Relaxed surfaces of V2P (Pnma)

Miller indices refer to the conventional cell with roughly a = 6.2 Å, b = 3.3 Å, c = 7.5 Å. A slab's termination, or an adsorbate's site, needn't be the most stable one. Unless it was free, the lattice is the bulk crystal's, which may come from another functional.

A (210) slab with N added as an adsorbate (NP16V32), relaxed in RPBE with the first 26 atoms held:
49
Lattice="7.6013 0 0 0 9.0549 0 0 0 22.4938" pbc="T T F"
P 4.74 0.398 6.017
P 6.662 4.925 6.017
V 6.204 2.504 6.497
V 5.198 7.031 6.497
V 4.359 4.519 6.654
V 7.043 9.047 6.654
P 1.069 1.655 6.835
V 3.382 2.226 6.758
P 2.732 6.183 6.835
V 0.418 6.753 6.758
V 1.247 4.103 7.11
V 2.553 8.631 7.11
P 4.862 2.836 8.416
P 6.54 7.363 8.416
V 5.101 0.371 8.541
V 6.301 4.899 8.541
V 7.176 2.322 8.744
V 4.226 6.85 8.744
V 0.493 0.013 8.854
V 3.308 4.541 8.854
V 2.523 1.965 9.181
V 1.278 6.492 9.181
P 1.029 4.05 9.449
P 2.771 8.578 9.449
P 6.572 0.741 10.545
P 4.83 5.268 10.545
V 5.095 2.831 10.791
V 6.334 7.362 10.808
V 4.301 0.214 11.102
V 7.113 4.782 11.116
V 0.459 2.437 11.249
V 3.359 6.978 11.222
V 1.322 8.952 11.439
V 2.506 4.409 11.467
P 2.806 1.952 11.622
P 1.057 6.483 11.58
V 5.035 5.201 12.861
V 6.227 0.665 13.013
P 6.534 3.201 13.006
P 4.853 7.546 13.098
V 7.191 7.138 13.227
V 0.562 4.819 13.333
V 3.331 0.244 13.404
V 4.234 2.625 13.4
V 1.427 2.309 13.483
V 2.395 6.833 13.502
P 2.851 4.45 14.001
P 0.966 8.943 13.975
N 4.826 1.105 14.238

A (210) slab with N added as an adsorbate (NP16V32), relaxed in RPBE with the first 26 atoms held:
49
Lattice="7.6013 0 0 0 9.0549 0 0 0 22.4938" pbc="T T F"
P 4.74 0.398 6.017
P 6.662 4.925 6.017
V 6.204 2.504 6.497
V 5.198 7.031 6.497
V 4.359 4.519 6.654
V 7.043 9.047 6.654
P 1.069 1.655 6.835
V 3.382 2.226 6.758
P 2.732 6.183 6.835
V 0.418 6.753 6.758
V 1.247 4.103 7.11
V 2.553 8.631 7.11
P 4.862 2.836 8.416
P 6.54 7.363 8.416
V 5.101 0.371 8.541
V 6.301 4.899 8.541
V 7.176 2.322 8.744
V 4.226 6.85 8.744
V 0.493 0.013 8.854
V 3.308 4.541 8.854
V 2.523 1.965 9.181
V 1.278 6.492 9.181
P 1.029 4.05 9.449
P 2.771 8.578 9.449
P 6.572 0.741 10.545
P 4.83 5.268 10.545
V 5.08 2.828 10.801
V 6.309 7.357 10.774
V 4.297 0.215 11.145
V 7.107 4.781 11.149
V 0.438 2.468 11.233
V 3.358 6.981 11.249
V 2.518 4.441 11.455
V 1.306 8.919 11.476
P 2.754 1.944 11.564
P 1.038 6.485 11.615
V 6.337 0.715 12.875
V 5.029 5.184 12.854
P 6.528 3.138 13.085
P 4.901 7.651 13.101
V 4.236 2.495 13.23
V 3.231 0.228 13.351
V 0.597 4.731 13.427
V 7.242 7.138 13.398
V 1.449 2.319 13.486
V 2.321 6.744 13.64
P 0.883 0.052 13.959
P 2.956 4.318 13.954
N 0.701 6.248 14.576
